Relaxed point defects in Al2SbAs (I-42d)

Each is one defect in a periodic cell, named by the atoms that it adds and removes. Nearby atoms may have rearranged, and its site needn't be the most stable one. Unless it was free, the lattice is the bulk crystal's, which may come from another functional.

One As vacancy (Al24As11Sb12, charge -3), relaxed in r2SCAN+rVV10:
47
Lattice="2.9571 -8.8713 -5.8919 2.9571 8.8713 -5.8919 8.8713 -2.9571 5.8919" pbc="T T T"
Sb 5.912 0.008 -11.768
Sb 5.994 -2.857 -8.777
Sb 5.866 2.809 -8.69
Al 4.435 -4.48 -7.351
Al 7.135 -0.744 -7.184
Al 4.761 0.643 -7.059
Sb 8.757 -2.802 -5.998
As 5.909 -5.858 -5.897
Sb 3.092 2.799 -5.922
Sb 8.78 2.877 -5.854
As 5.918 5.875 -5.891
Sb 3.028 -2.877 -5.763
Al 4.764 -0.896 -4.691
Al 6.992 0.941 -4.72
Al 4.607 -7.342 -4.398
Al 13.138 -4.479 -4.406
Al 7.21 -4.312 -4.436
Al 10.509 -1.529 -4.416
Al 4.576 4.394 -4.371
As 5.934 -8.865 -2.974
Sb 8.84 -5.853 -2.965
As 5.837 -2.81 -3.04
Sb 8.887 -0.005 -2.975
As 5.969 2.835 -3.039
Sb 8.878 5.899 -2.951
As 11.862 -2.981 -2.938
Sb 2.914 0.015 -2.921
As 11.842 2.919 -2.933
Al 10.351 -10.179 -1.471
Al 7.379 -7.517 -1.485
Al 4.464 -4.282 -1.536
Al 10.39 -4.302 -1.454
Al 7.405 -1.659 -1.512
Al 1.481 -1.644 -1.453
Al 10.399 1.541 -1.457
Al 4.421 1.68 -1.498
Al 7.303 4.269 -1.521
As 8.874 -8.861 0.007
As 8.87 -2.971 0.013
Sb 5.913 0.002 -0.028
As 8.864 2.943 -0.036
Al 7.53 -4.501 1.449
Al 10.266 -7.447 1.524
Al 4.279 -1.482 1.456
Al 10.19 -1.439 1.49
Al 7.514 1.51 1.465
As 8.857 0.064 2.957

One As vacancy (Al24As11Sb12, charge +1), relaxed in r2SCAN+rVV10:
47
Lattice="2.9571 -8.8713 -5.8919 2.9571 8.8713 -5.8919 8.8713 -2.9571 5.8919" pbc="T T T"
Sb 5.898 -2.94 -8.832
As 8.857 0.019 -8.818
Sb 5.945 2.931 -8.822
Al 4.442 -4.6 -7.366
Al 7.349 -1.279 -7.353
Al 4.536 1.252 -7.311
As 5.924 -5.899 -5.889
Sb 3.025 -2.919 -5.881
Sb 8.863 -2.914 -5.872
Sb 2.978 2.913 -5.891
Sb 8.794 2.916 -5.919
Al 4.68 -1.361 -4.452
Al 7.128 1.376 -4.47
Al 4.609 -7.39 -4.438
Al 7.246 -4.426 -4.411
Al 13.156 -4.429 -4.448
Al 10.555 -1.458 -4.398
Al 4.589 4.447 -4.43
As 5.93 -2.918 -2.971
Sb 2.973 0.027 -2.962
Sb 8.84 -0.034 -2.959
As 5.877 2.934 -2.976
Sb 8.873 -5.908 -2.938
As 11.868 -2.975 -2.909
Sb 8.861 5.919 -2.946
Al 10.357 -10.185 -1.485
Al 7.397 -7.542 -1.465
Al 10.352 -4.287 -1.46
Al 4.42 -4.239 -1.498
Al 1.481 -1.641 -1.503
Al 4.431 1.642 -1.454
Al 10.34 1.628 -1.508
Al 7.384 4.267 -1.513
Al 7.381 -1.645 -1.439
As 8.899 -8.852 -0.003
As 8.848 -2.997 0.008
As 2.942 -2.944 -0.012
Sb 0.016 0.01 -0.031
Sb 5.896 0.001 0.021
As 8.86 2.949 -0.008
Al 10.217 -7.39 1.495
Al 7.501 -4.468 1.477
Al 4.253 -1.487 1.488
Al 10.168 -1.493 1.472
Al 7.542 1.481 1.478
As 8.866 -5.924 2.929
As 8.875 0.009 2.937

One As vacancy (Al24As11Sb12, charge -1), relaxed in r2SCAN+rVV10:
47
Lattice="2.9571 -8.8713 -5.8919 2.9571 8.8713 -5.8919 8.8713 -2.9571 5.8919" pbc="T T T"
Sb 5.913 -2.982 -8.947
Al 6.975 -0.964 -7.511
Al 4.817 0.942 -7.512
Al 4.456 -4.501 -7.352
Sb 8.694 -2.717 -6.003
Sb 3.134 2.691 -5.982
As 5.94 -5.817 -5.87
As 5.892 5.871 -5.898
Sb 3.205 -2.71 -5.807
Sb 8.635 2.724 -5.808
Al 4.621 -7.334 -4.469
Al 13.107 -4.475 -4.487
Al 10.514 -1.427 -4.485
Al 4.585 4.335 -4.456
Al 7.272 -4.314 -4.398
Al 4.982 -1.053 -4.276
Al 6.868 1.034 -4.293
As 5.881 -8.854 -2.997
Sb 2.962 -5.9 -3
As 11.825 -2.96 -3.032
Sb 8.877 -5.864 -2.925
As 5.928 -2.937 -2.863
Sb 8.895 -0.063 -2.889
Sb 2.955 0.015 -2.862
As 5.896 2.921 -2.924
As 11.825 2.919 -2.941
Sb 8.843 5.912 -2.948
Al 10.359 -10.17 -1.508
Al 7.334 -7.521 -1.493
Al 4.433 -4.329 -1.454
Al 1.462 -1.651 -1.462
Al 10.423 1.521 -1.455
Al 7.302 4.332 -1.471
Al 10.411 -4.252 -1.449
Al 7.442 -1.694 -1.385
Al 4.411 1.683 -1.413
As 8.84 2.922 -0.062
Sb 11.818 -11.811 -0.016
As 8.918 -8.78 -0.047
Sb 5.912 -0.004 0.017
As 8.852 -3.062 0.091
Al 10.301 -7.277 1.423
Al 7.423 -4.575 1.49
Al 4.242 -1.493 1.459
Al 10.223 -1.51 1.496
Al 7.537 1.491 1.489
As 8.909 0.039 2.946

One As vacancy (Al24As11Sb12, charge -2, atomic moments summing to 0.4 μB), relaxed in r2SCAN+rVV10:
47
Lattice="2.9571 -8.8713 -5.8919 2.9571 8.8713 -5.8919 8.8713 -2.9571 5.8919" pbc="T T T"
Sb 5.952 -2.928 -8.862
Sb 5.886 2.861 -8.772
Al 7.06 -0.893 -7.362
Al 4.434 -4.494 -7.35
Al 4.823 0.77 -7.229
Sb 8.73 -2.766 -5.985
As 5.917 -5.839 -5.883
Sb 3.112 2.745 -5.945
As 5.91 5.873 -5.9
Sb 3.105 -2.803 -5.78
Sb 8.714 2.812 -5.837
Al 4.883 -0.939 -4.538
Al 6.918 1.037 -4.491
Al 4.611 -7.345 -4.432
Al 13.125 -4.472 -4.442
Al 7.227 -4.313 -4.413
Al 10.521 -1.483 -4.436
Al 4.584 4.37 -4.417
As 5.91 -8.866 -2.987
As 11.862 -2.97 -2.962
As 5.864 -2.848 -2.977
As 5.929 2.889 -2.968
Sb 8.864 5.904 -2.954
Sb 8.849 -5.857 -2.944
Sb 2.941 0.013 -2.905
Sb 8.887 -0.029 -2.935
As 11.838 2.918 -2.939
Al 10.354 -10.176 -1.491
Al 7.356 -7.527 -1.486
Al 4.451 -4.3 -1.512
Al 10.399 -4.282 -1.45
Al 7.414 -1.676 -1.461
Al 1.477 -1.647 -1.463
Al 10.412 1.535 -1.458
Al 4.407 1.679 -1.454
Al 7.311 4.307 -1.49
Sb 11.821 -11.817 -0.005
As 8.894 -8.83 -0.016
As 8.859 -3.008 0.043
Sb 5.911 0 -0.013
As 8.854 2.935 -0.042
Al 10.285 -7.382 1.481
Al 7.485 -4.535 1.463
Al 4.265 -1.489 1.452
Al 10.201 -1.473 1.493
Al 7.517 1.503 1.476
As 8.876 0.054 2.948

One As vacancy (Al24As11Sb12, charge -4, atomic moments summing to 0.4 μB), relaxed in r2SCAN+rVV10:
47
Lattice="2.9571 -8.8713 -5.8919 2.9571 8.8713 -5.8919 8.8713 -2.9571 5.8919" pbc="T T T"
Sb 5.923 -0.001 -11.767
Sb 5.975 -2.863 -8.759
As 8.835 -0.035 -8.803
Sb 5.866 2.854 -8.705
Al 4.425 -4.508 -7.349
Al 7.033 -0.832 -7.04
Al 4.838 0.79 -6.966
Sb 8.781 -2.853 -5.982
As 5.905 -5.891 -5.891
As 11.819 -0.006 -5.875
Sb 3.051 2.868 -5.941
As 5.926 5.888 -5.89
Sb 3.024 -2.884 -5.781
Sb 8.795 2.878 -5.838
Al 4.905 -0.966 -4.81
Al 6.88 0.971 -4.84
Al 4.604 -7.361 -4.364
Al 13.13 -4.459 -4.382
Al 7.225 -4.352 -4.425
Al 10.489 -1.539 -4.389
Al 4.56 4.415 -4.372
As 5.853 -2.851 -3.029
Sb 2.984 -0.026 -2.992
Sb 8.829 0.035 -3.023
As 5.96 2.852 -3.047
Sb 8.873 5.897 -2.954
Sb 8.857 -5.881 -2.948
As 11.902 -2.927 -2.904
As 11.834 2.938 -2.937
Al 10.345 -10.192 -1.461
Al 7.362 -7.538 -1.475
Al 4.491 -4.288 -1.519
Al 10.416 -4.285 -1.469
Al 7.41 -1.653 -1.534
Al 1.508 -1.627 -1.48
Al 10.356 1.56 -1.474
Al 4.419 1.671 -1.523
Al 7.294 4.263 -1.511
As 8.888 -2.951 -0.005
Sb 5.91 -0.001 -0.031
As 8.857 2.959 -0.027
Al 7.544 -4.48 1.428
Al 10.254 -7.428 1.506
Al 4.261 -1.458 1.48
Al 10.226 -1.446 1.482
Al 7.524 1.496 1.463
As 8.86 0.03 2.953

One Sb vacancy (Al24As12Sb11, charge +3), relaxed in r2SCAN+rVV10:
47
Lattice="2.9571 -8.8713 -5.8919 2.9571 8.8713 -5.8919 8.8713 -2.9571 5.8919" pbc="T T T"
Sb 5.967 -2.94 -8.849
As 8.897 -0.04 -8.828
Sb 5.866 2.934 -8.838
Al 4.416 -4.542 -7.349
Al 7.369 -1.282 -7.327
Al 4.442 1.283 -7.328
As 5.932 -5.887 -5.95
Sb 8.847 -2.949 -5.906
As 5.911 0.01 -5.858
As 11.822 -0.011 -5.853
Sb 8.877 2.947 -5.879
As 5.929 5.881 -5.839
Al 7.229 -4.406 -4.413
Al 4.588 -1.468 -4.403
Al 10.463 -1.499 -4.429
Al 7.244 1.48 -4.401
Al 4.577 4.377 -4.424
Al 4.903 -7.097 -4.151
Al 12.857 -4.727 -4.163
Sb 8.872 -5.906 -2.962
As 11.818 -2.929 -2.951
Sb 8.876 -0.004 -2.953
As 11.814 2.929 -2.961
As 5.893 -2.953 -2.947
Sb 2.932 0.057 -2.931
As 5.914 2.953 -2.948
Sb 8.885 5.852 -2.95
Al 10.073 -9.906 -1.761
Al 1.769 -1.924 -1.731
Al 7.406 -7.533 -1.463
Al 4.461 -4.298 -1.473
Al 10.327 -4.266 -1.475
Al 7.392 -1.64 -1.5
Al 4.477 1.632 -1.462
Al 10.375 1.583 -1.476
Al 7.337 4.292 -1.469
As 8.87 2.951 -0.08
Sb 11.824 -5.874 -0.005
As 8.858 -2.95 -0.027
Sb 5.937 -0.005 -0.021
Sb 11.827 -0.028 -0.004
Al 10.219 -7.376 1.431
Al 7.588 -4.434 1.432
Al 10.16 -1.491 1.436
Al 7.542 1.496 1.441
Al 4.325 -1.464 1.451
As 8.906 0.032 2.923

One Sb vacancy (Al24As12Sb11, charge -3), relaxed in r2SCAN+rVV10:
47
Lattice="2.9571 -8.8713 -5.8919 2.9571 8.8713 -5.8919 8.8713 -2.9571 5.8919" pbc="T T T"
Sb 5.85 -2.812 -9.044
Al 4.463 -4.516 -7.482
Al 7.373 -1.313 -7.456
Al 4.416 1.312 -7.46
As 5.887 -5.872 -5.966
Sb 8.872 -2.952 -5.954
As 5.871 -0.018 -5.908
As 5.942 5.91 -5.856
Al 4.225 -7.665 -5.128
Al 13.517 -4.123 -5.143
Al 7.226 -4.441 -4.467
Al 7.229 1.457 -4.455
Al 4.518 -1.458 -4.363
Al 10.525 -1.474 -4.432
Al 4.597 4.444 -4.413
As 5.785 -8.807 -3.105
Sb 3.007 -6.021 -3.095
As 11.946 -3.018 -3.138
Sb 8.873 -5.909 -2.959
As 5.919 2.929 -2.962
As 5.909 -2.967 -2.948
Sb 8.853 -0.029 -2.95
Sb 2.84 -0.066 -2.782
Al 10.422 -4.235 -1.552
Al 7.343 -7.589 -1.534
Al 4.387 -4.327 -1.513
Al 4.416 1.636 -1.481
Al 10.345 1.643 -1.494
Al 7.437 4.234 -1.491
Al 7.379 -1.646 -1.432
Al 10.643 -10.491 -0.775
Al 1.197 -1.314 -0.783
As 8.871 -8.83 0.017
Sb 5.937 -5.9 0.013
Sb 11.818 -5.909 -0.016
As 8.906 -2.969 0.004
Sb 5.904 -0.002 0.049
Sb 11.829 -0.029 -0.01
As 8.892 2.929 0.018
Al 7.604 1.423 1.546
Al 10.153 -7.341 1.558
Al 7.588 -4.433 1.56
Al 4.309 -1.527 1.591
Al 10.2 -1.476 1.554
As 8.954 -5.79 3.125
Sb 6.065 -2.901 3.13
As 8.831 -0.117 3.106

One Sb vacancy (Al24As12Sb11, charge +1), relaxed in r2SCAN+rVV10:
47
Lattice="2.9571 -8.8713 -5.8919 2.9571 8.8713 -5.8919 8.8713 -2.9571 5.8919" pbc="T T T"
Sb 5.94 -2.919 -8.881
As 8.818 -0.025 -8.891
Sb 5.882 2.916 -8.885
Al 4.423 -4.559 -7.399
Al 4.432 1.31 -7.359
Al 7.376 -1.314 -7.345
As 5.877 -5.934 -5.944
Sb 8.848 -2.977 -5.899
As 5.887 -0.007 -5.868
As 11.832 0.002 -5.868
Sb 2.965 2.959 -5.899
As 5.906 5.936 -5.862
Al 4.512 -7.451 -4.536
Al 13.224 -4.401 -4.504
Al 7.201 -4.461 -4.421
Al 4.559 -1.487 -4.386
Al 10.485 -1.486 -4.425
Al 7.24 1.471 -4.424
Al 4.606 4.423 -4.415
Sb 8.874 -5.918 -2.969
As 11.883 -2.945 -3.016
Sb 8.876 -0.003 -2.952
As 5.927 2.951 -2.953
As 5.91 -2.959 -2.95
Sb 2.916 0.014 -2.891
Sb 8.924 5.889 -2.902
Al 7.378 -7.556 -1.531
Al 4.422 -4.286 -1.516
Al 10.381 -4.28 -1.525
Al 7.403 -1.643 -1.478
Al 4.454 1.639 -1.482
Al 10.359 1.63 -1.487
Al 7.385 4.269 -1.471
Al 10.382 -10.222 -1.399
Al 1.417 -1.524 -1.326
Sb 5.915 -5.916 -0.011
Sb 11.823 -5.901 -0.012
As 8.903 -2.964 -0.035
Sb 5.936 0.005 -0.005
As 8.905 2.967 -0.016
Al 10.188 -7.344 1.496
Al 7.581 -4.436 1.455
Al 4.323 -1.476 1.496
Al 10.204 -1.486 1.46
Al 7.57 1.47 1.498
As 8.887 -5.845 3.017
As 8.888 -0.05 2.981

One Sb vacancy (Al24As12Sb11, charge -1), relaxed in r2SCAN+rVV10:
47
Lattice="2.9571 -8.8713 -5.8919 2.9571 8.8713 -5.8919 8.8713 -2.9571 5.8919" pbc="T T T"
Sb 5.802 -2.739 -9.083
Al 4.418 -4.536 -7.499
Al 7.353 -1.325 -7.442
Al 4.413 1.332 -7.42
As 5.9 -5.889 -6.002
Sb 8.843 -2.954 -5.939
As 5.895 0.003 -5.924
As 11.827 0.027 -5.793
Al 4.607 -7.821 -4.942
Al 13.103 -3.988 -4.856
Al 7.237 -4.479 -4.461
Al 7.21 1.499 -4.454
Al 4.548 4.512 -4.451
Al 4.604 -1.501 -4.435
Al 10.414 -1.423 -4.384
Sb 3.035 -6.126 -3.161
As 5.905 -8.896 -3.02
As 5.939 -2.984 -2.972
As 11.777 -2.928 -2.991
Sb 3.01 0.018 -2.953
As 5.89 3.004 -3.01
Sb 8.877 -5.94 -2.948
Sb 8.815 0.062 -2.908
Sb 8.922 5.864 -2.866
Al 4.442 -4.387 -1.588
Al 7.4 -7.597 -1.497
Al 10.347 -4.272 -1.485
Al 4.476 1.681 -1.517
Al 10.362 1.716 -1.465
Al 7.373 4.222 -1.476
Al 7.378 -1.639 -1.446
Al 1.605 -1.167 -1.022
Al 10.3 -10.661 -0.916
Sb 5.96 -5.922 0.008
Sb 11.823 -5.917 -0.014
As 3.013 -2.977 -0.028
As 8.879 -2.957 0.011
Sb 5.911 0.01 0.023
Sb 11.81 0.014 -0.014
As 8.848 2.945 0.048
Al 7.617 -4.455 1.542
Al 4.339 -1.546 1.519
Al 10.186 -1.47 1.525
Al 10.217 -7.334 1.6
Al 7.588 1.367 1.597
As 9.008 -5.718 3.178
As 8.8 -0.224 3.171

One Sb vacancy (Al24As12Sb11, charge -2, atomic moments summing to 0.4 μB), relaxed in r2SCAN+rVV10:
47
Lattice="2.9571 -8.8713 -5.8919 2.9571 8.8713 -5.8919 8.8713 -2.9571 5.8919" pbc="T T T"
Sb 5.824 -2.766 -9.074
Al 4.443 -4.524 -7.509
Al 7.365 -1.307 -7.465
Al 4.41 1.325 -7.432
As 5.888 -5.885 -5.999
Sb 8.847 -2.948 -5.95
As 5.889 -0.005 -5.923
As 11.838 0.007 -5.832
Al 4.346 -7.736 -5.093
Al 13.214 -4.047 -4.908
Al 7.228 -4.472 -4.472
Al 7.218 1.486 -4.459
Al 4.575 -1.488 -4.414
Al 10.456 -1.445 -4.404
Al 4.573 4.491 -4.445
As 5.822 -8.837 -3.102
Sb 3.01 -6.075 -3.125
Sb 8.874 -5.937 -2.961
As 5.929 -2.983 -2.965
As 11.819 -2.97 -3.025
As 5.908 2.985 -2.994
Sb 2.954 -0.014 -2.895
Sb 8.829 0.029 -2.924
Sb 9.007 5.944 -2.768
Al 4.425 -4.369 -1.554
Al 7.373 -7.614 -1.53
Al 10.359 -4.27 -1.496
Al 4.458 1.666 -1.504
Al 10.353 1.689 -1.471
Al 7.407 4.246 -1.488
Al 7.378 -1.643 -1.441
Al 1.457 -1.249 -0.975
Al 10.557 -10.633 -0.744
Sb 5.963 -5.919 0.01
Sb 11.822 -5.925 -0.016
As 3.03 -2.971 0.007
As 8.886 -2.96 0.015
Sb 5.907 0.003 0.033
Sb 11.821 -0.001 -0.013
As 8.853 2.936 0.035
Al 10.193 -1.461 1.536
Al 10.178 -7.344 1.578
Al 7.594 -4.431 1.562
Al 4.341 -1.532 1.571
Al 7.603 1.383 1.569
As 8.821 -0.172 3.138
As 8.98 -5.753 3.15

One Sb vacancy (Al24As12Sb11, charge -4, atomic moments summing to 0.3 μB), loosely relaxed in r2SCAN+rVV10:
47
Lattice="2.9571 -8.8713 -5.8919 2.9571 8.8713 -5.8919 8.8713 -2.9571 5.8919" pbc="T T T"
Sb 5.865 -2.823 -9.014
Al 4.471 -4.541 -7.479
Al 4.415 1.32 -7.451
Al 7.401 -1.326 -7.437
As 5.834 -5.933 -5.933
Sb 8.864 -2.973 -5.914
As 5.879 -0.019 -5.906
Sb 2.966 2.947 -5.902
Al 4.103 -7.782 -5.095
Al 13.633 -4.013 -5.083
Al 7.197 -4.484 -4.462
Al 4.517 -1.46 -4.372
Al 10.541 -1.486 -4.413
Al 7.229 1.463 -4.449
Al 4.608 4.47 -4.417
As 5.812 -8.811 -3.062
Sb 3.01 -6.024 -3.092
As 11.926 -3.024 -3.083
As 5.922 2.944 -2.957
Sb 8.87 -5.923 -2.947
As 5.901 -2.974 -2.948
Sb 8.86 -0.018 -2.944
Sb 2.846 -0.056 -2.807
Al 7.378 -7.643 -1.508
Al 4.367 -4.323 -1.506
Al 10.396 -4.226 -1.528
Al 4.4 1.65 -1.48
Al 10.349 1.673 -1.487
Al 7.45 4.253 -1.482
Al 7.367 -1.638 -1.436
Al 10.721 -10.567 -0.843
Al 1.132 -1.253 -0.848
As 8.915 -8.896 0.005
Sb 5.939 -5.916 -0.009
Sb 11.814 -5.919 -0.021
As 8.879 -2.962 0.016
As 2.959 -2.924 0.006
Sb 5.902 0.021 0.043
As 8.945 3.008 0.029
Al 10.151 -7.373 1.542
Al 10.195 -1.454 1.542
Al 7.634 1.478 1.5
Al 7.562 -4.447 1.552
Al 4.298 -1.518 1.582
As 8.82 -0.074 3.049
As 8.95 -5.812 3.074
Sb 6.051 -2.896 3.102

One Al vacancy (Al23As12Sb12, charge -3), relaxed in r2SCAN+rVV10:
47
Lattice="2.9571 -8.8713 -5.8919 2.9571 8.8713 -5.8919 8.8713 -2.9571 5.8919" pbc="T T T"
Sb 5.901 -2.914 -8.85
Al 7.49 -1.293 -7.411
Al 4.507 1.401 -7.444
Al 4.528 -4.621 -7.336
Sb 8.863 -2.98 -5.859
As 5.921 -0.01 -5.928
Sb 2.961 2.943 -5.895
As 5.802 -6.029 -5.829
Sb 3.125 -8.699 -5.689
Al 7.165 -4.522 -4.493
Al 13.209 -4.364 -4.521
Al 7.241 1.481 -4.457
Al 4.585 -1.473 -4.431
Al 10.541 -1.49 -4.43
Al 4.591 4.47 -4.422
Sb 3.109 -6.048 -3.132
As 5.816 -8.766 -3.018
As 5.897 -2.991 -2.965
Sb 8.868 -0.014 -2.955
As 5.923 2.953 -2.97
Sb 8.83 -5.942 -2.935
As 11.85 -2.967 -2.946
Sb 2.956 -0.005 -2.915
Al 7.353 -7.675 -1.501
Al 4.322 -4.333 -1.543
Al 10.354 -4.3 -1.49
Al 7.351 -1.645 -1.476
Al 10.346 1.642 -1.47
Al 7.397 4.286 -1.481
Al 10.416 -10.271 -1.383
Al 1.382 -1.559 -1.373
Al 4.384 1.729 -1.434
Sb 5.916 -5.918 -0.061
As 8.909 -8.861 0.021
Sb 11.823 -5.942 -0.001
As 8.864 -2.964 -0.009
As 2.96 -2.933 -0.004
Sb 5.868 -0.002 0.002
As 8.856 2.946 0.008
Al 7.521 -4.451 1.467
Al 10.187 -1.479 1.497
Al 7.531 1.457 1.489
Al 10.241 -7.438 1.583
Al 4.204 -1.428 1.565
Sb 5.926 -2.935 2.941
As 8.863 -5.893 2.954
As 8.869 0.001 2.976

One Al vacancy (Al23As12Sb12, charge -2, atomic moments summing to 0.5 μB), relaxed in r2SCAN+rVV10:
47
Lattice="2.9571 -8.8713 -5.8919 2.9571 8.8713 -5.8919 8.8713 -2.9571 5.8919" pbc="T T T"
Sb 5.914 -2.911 -8.86
Al 4.54 -4.619 -7.351
Al 7.49 -1.304 -7.403
Al 4.462 1.293 -7.403
Sb 8.87 -2.987 -5.865
As 5.925 -0.036 -5.902
Sb 2.983 2.95 -5.909
As 5.777 -6.025 -5.811
Sb 3.073 -8.648 -5.659
Al 7.175 -4.526 -4.505
Al 13.19 -4.377 -4.501
Al 4.575 -1.484 -4.411
Al 10.526 -1.492 -4.43
Al 7.229 1.48 -4.44
Al 4.603 4.467 -4.421
Sb 3.01 -6.072 -3.09
As 5.799 -8.761 -3.011
As 5.917 -2.991 -2.975
Sb 8.867 -0.013 -2.954
As 5.916 2.957 -2.958
Sb 8.826 -5.949 -2.945
As 11.814 -2.991 -2.949
Sb 2.961 0.02 -2.912
Al 7.351 -7.668 -1.512
Al 4.412 -4.351 -1.546
Al 10.325 -4.309 -1.488
Al 7.351 -1.638 -1.471
Al 10.358 1.637 -1.482
Al 7.402 4.287 -1.484
Al 10.405 -10.233 -1.415
Al 4.376 1.744 -1.418
Al 1.433 -1.522 -1.349
As 8.886 -8.865 0.006
Sb 5.936 -5.938 -0.031
Sb 11.838 -5.932 -0.025
As 2.974 -2.954 -0.023
As 8.863 -2.957 -0.01
Sb 5.869 0.013 -0.002
As 8.871 2.947 -0.005
Al 10.224 -7.413 1.498
Al 7.545 -4.444 1.475
Al 10.194 -1.476 1.482
Al 4.211 -1.42 1.542
Al 7.539 1.466 1.48
Sb 5.931 -2.936 2.941
As 8.906 -5.879 2.986
As 8.885 0.014 2.958

One interstitial As atom (Al24As13Sb12, charge +1), loosely relaxed in r2SCAN+rVV10:
49
Lattice="2.9571 -8.8713 -5.8919 2.9571 8.8713 -5.8919 8.8713 -2.9571 5.8919" pbc="T T T"
Sb 5.912 -0.052 -11.713
Sb 5.495 -2.832 -8.59
Al 7.395 -1.331 -7.404
Al 4.484 1.37 -7.382
Al 4.261 -4.722 -7.248
Sb 8.873 -2.948 -5.952
As 5.883 -5.94 -5.881
As 5.88 -0.023 -5.941
As 11.834 -0.025 -5.885
Sb 8.895 2.908 -5.906
As 3.089 5.301 -5.15
Al 5.212 4.452 -4.632
Al 7.279 -4.445 -4.491
Al 7.192 1.466 -4.475
Al 4.592 -7.422 -4.394
Al 12.938 -4.298 -4.359
Al 4.566 -1.479 -4.433
Al 10.416 -1.4 -4.433
As 6.018 -2.92 -3.07
As 5.935 -8.912 -2.974
Sb 8.802 0.061 -2.97
Sb 2.997 -5.879 -2.949
Sb 8.846 -5.908 -2.94
As 11.695 -2.797 -2.887
Sb 2.901 -0.067 -2.918
As 5.898 2.912 -2.942
As 11.835 2.918 -2.893
Sb 8.899 5.868 -2.946
Al 4.666 -4.304 -1.617
Al 7.409 -7.595 -1.475
Al 10.304 -4.256 -1.462
Al 7.39 -1.614 -1.492
Al 4.34 1.621 -1.498
Al 10.255 1.675 -1.457
Al 7.367 4.282 -1.501
Al 10.331 -10.264 -1.423
Al 1.483 -1.745 -1.361
As 3.363 -2.864 -0.183
Sb 5.945 0.078 -0.054
Sb 11.751 -5.906 0.036
As 8.801 -2.987 0.002
Sb 11.594 -0.165 -0.039
As 8.785 3.007 0.017
Al 10.156 -7.414 1.503
Al 7.557 -4.499 1.49
Al 4.432 -1.415 1.479
Al 7.522 1.512 1.487
Al 10.067 -1.589 1.574
As 8.776 -0.041 2.96

One interstitial As atom (Al24As13Sb12, charge +3), relaxed in r2SCAN+rVV10:
49
Lattice="2.9571 -8.8713 -5.8919 2.9571 8.8713 -5.8919 8.8713 -2.9571 5.8919" pbc="T T T"
Sb 5.907 0.02 -11.761
Sb 5.853 -2.957 -8.771
Al 7.447 -1.273 -7.366
Al 4.488 1.331 -7.385
Al 4.351 -4.697 -7.322
As 5.912 -5.928 -5.896
Sb 8.837 -2.996 -5.898
Sb 2.967 -2.943 -5.91
As 5.907 -0.019 -5.913
As 11.808 -0.016 -5.889
Sb 2.945 2.914 -5.846
As 5.881 5.863 -5.85
Al 7.236 1.465 -4.459
Al 4.648 -7.399 -4.387
Al 7.202 -4.446 -4.399
Al 4.62 -1.505 -4.432
Al 10.455 -1.466 -4.45
Al 13.023 -4.283 -4.286
Al 4.676 4.311 -4.294
Sb 2.97 -5.933 -2.977
Sb 8.877 -5.901 -2.964
Sb 8.781 -0.071 -2.978
Sb 3.028 0.05 -2.999
Sb 8.847 5.864 -2.968
As 5.947 -8.868 -2.942
As 5.892 -2.966 -2.929
As 11.726 -2.855 -2.858
As 5.977 2.865 -2.864
Al 1.575 -1.579 -1.567
Al 10.286 1.54 -1.607
Al 10.248 -10.229 -1.489
Al 7.419 -7.543 -1.481
Al 4.432 -4.321 -1.491
Al 7.416 4.284 -1.46
Al 10.31 -4.289 -1.448
Al 7.352 -1.679 -1.434
Al 4.447 1.607 -1.412
Sb 5.927 -5.925 -0.007
As 8.856 -2.973 0.012
Sb 5.913 -0.031 0.029
As 11.752 2.944 0.141
As 8.903 2.956 0.079
Al 10.226 -7.442 1.431
Al 7.544 -4.448 1.468
Al 4.271 -1.483 1.5
Al 10.123 -1.514 1.512
Al 7.536 1.421 1.532
As 8.921 -5.93 2.925
As 8.824 -0.07 2.987

One interstitial As atom (Al24As13Sb12, charge -1), loosely relaxed in r2SCAN+rVV10:
49
Lattice="2.9571 -8.8713 -5.8919 2.9571 8.8713 -5.8919 8.8713 -2.9571 5.8919" pbc="T T T"
Sb 5.893 -2.93 -8.812
Al 4.161 1.493 -7.638
Al 4.414 -4.574 -7.358
Al 7.342 -1.219 -7.39
As 6.245 0.895 -6.738
Sb 8.862 -2.989 -6.023
As 5.883 -5.903 -5.896
Sb 14.757 -2.959 -5.854
As 5.923 5.887 -5.86
Sb 8.932 2.878 -5.772
Sb 2.974 2.984 -5.818
As 6.391 -0.87 -4.993
Al 7.198 -4.375 -4.451
Al 10.413 -1.462 -4.524
Al 4.588 -7.394 -4.401
Al 13.12 -4.444 -4.409
Al 7.242 1.348 -4.349
Al 4.622 4.444 -4.35
Al 4.358 -1.676 -4.161
Sb 2.91 -5.789 -3.089
As 11.687 -2.96 -3.082
As 5.97 -8.91 -3.021
Sb 8.828 -5.89 -2.989
Sb 2.859 0.039 -2.872
As 5.94 2.914 -2.948
As 5.849 -3.121 -2.79
Sb 8.995 0.009 -2.847
Al 10.347 -10.198 -1.475
Al 7.372 -7.549 -1.513
Al 10.283 -4.226 -1.525
Al 7.389 -1.646 -1.516
Al 4.426 1.662 -1.467
Al 7.44 4.228 -1.482
Al 1.462 -1.65 -1.402
Al 10.428 1.642 -1.401
Al 4.407 -4.447 -1.339
As 8.846 -8.87 -0.05
Sb 11.76 -5.855 -0.08
Sb 5.934 0.009 -0.051
As 8.859 -2.938 0.001
As 8.896 2.934 -0.002
Al 10.129 -7.312 1.366
Al 4.346 -1.489 1.433
Al 7.596 -4.434 1.486
Al 10.156 -1.457 1.474
Al 7.532 1.494 1.464
Sb 5.941 -2.976 2.937
As 8.846 0.02 2.947
As 8.896 -5.904 2.971
